Relaxed structures from a DFT study of a free-standing (110) film of 6 cation layers cut from tetragonal (P42/nmc) Hf0.5Zr0.5O2; indexed on a 3.6 × 3.6 × 5.2 Å cell, Hf and Zr in alternate planes, at -3% biaxial strain, bare

They can include metastable forms, forms that only their symmetry keeps from distorting, and reference structures, such as a clean host or a free molecule. Many lattices were held, and may come from another functional. Learned potentials proposed many of the starting structures, and made any amorphous part.

A bulk crystal (Hf0.5Zr0.5O2), relaxed in r2SCAN+rVV10 with the lattice of the film's plane held:
{"group": "C222", "cell": {"a": 4.911, "b": 5.125, "c": 5.025}, "sites": [["Hf", "2d", 0, 0, 0.5], ["O", "4k", 0.25, 0.25, 0.2134], ["O", "4k", 0.25, 0.25, 0.7102], ["Zr", "2b", 0, 0.5, 0]]}

A film (6 Hf, 24 O and 6 Zr atoms), relaxed in r2SCAN+rVV10:
36
Lattice="4.9106 0 0 0 5.0252 0 0 0 29" pbc="T T F"
O 1.208 1.288 6.997
O 3.694 3.74 6.997
Zr 2.451 0.001 7.913
Hf 4.906 2.514 8.047
O 3.671 1.194 8.982
O 1.23 3.834 8.982
O 1.182 1.346 9.586
O 3.719 3.681 9.586
Zr 4.907 0 10.623
Hf 2.451 2.513 10.622
O 3.723 1.402 11.75
O 1.18 3.625 11.75
O 1.223 1.101 12.066
O 3.681 3.925 12.067
Hf 4.907 2.513 13.167
Zr 2.452 0.001 13.258
O 3.68 1.099 14.501
O 1.224 1.483 14.5
O 3.68 3.543 14.5
O 1.225 3.928 14.501
Zr 4.908 0 15.743
Hf 2.452 2.513 15.833
O 1.227 1.101 16.934
O 3.678 3.924 16.934
O 3.637 1.4 17.251
O 1.268 3.625 17.251
Zr 2.452 0 18.378
Hf 4.908 2.513 18.378
O 1.266 1.345 19.414
O 3.639 3.68 19.414
O 3.687 1.192 20.019
O 1.218 3.833 20.019
Hf 2.452 2.512 20.953
Zr 4.908 5.025 21.087
O 1.24 1.287 22.003
O 3.664 3.738 22.003

A film (6 Hf, 24 O and 6 Zr atoms), relaxed in r2SCAN+rVV10:
36
Lattice="4.9106 0 0 0 5.0252 0 0 0 29.2" pbc="T T F"
O 3.687 1.257 7.009
O 1.184 3.723 7.012
Zr 2.438 5.003 7.922
Hf 4.892 2.489 8.035
O 1.224 1.198 8.944
O 3.64 3.771 8.945
O 3.696 1.285 9.65
O 1.168 3.682 9.652
Zr 4.895 5.004 10.63
Hf 2.439 2.49 10.661
O 1.22 1.223 11.666
O 3.664 3.749 11.665
O 3.669 1.246 12.257
O 1.217 3.724 12.258
Hf 4.902 2.481 13.288
Zr 2.447 4.993 13.282
O 1.213 1.229 14.318
O 3.675 3.728 14.317
O 3.669 1.227 14.884
O 1.22 3.726 14.883
Hf 2.439 2.472 15.913
Zr 4.896 4.984 15.919
O 1.214 1.23 16.943
O 3.673 3.707 16.943
O 3.675 1.202 17.537
O 1.208 3.729 17.533
Hf 4.901 2.466 18.539
Zr 2.445 4.975 18.57
O 1.233 1.245 19.549
O 3.613 3.64 19.549
O 3.668 1.151 20.26
O 1.172 3.725 20.253
Hf 2.42 2.439 21.165
Zr 4.875 4.95 21.28
O 1.216 1.206 22.19
O 3.623 3.672 22.191
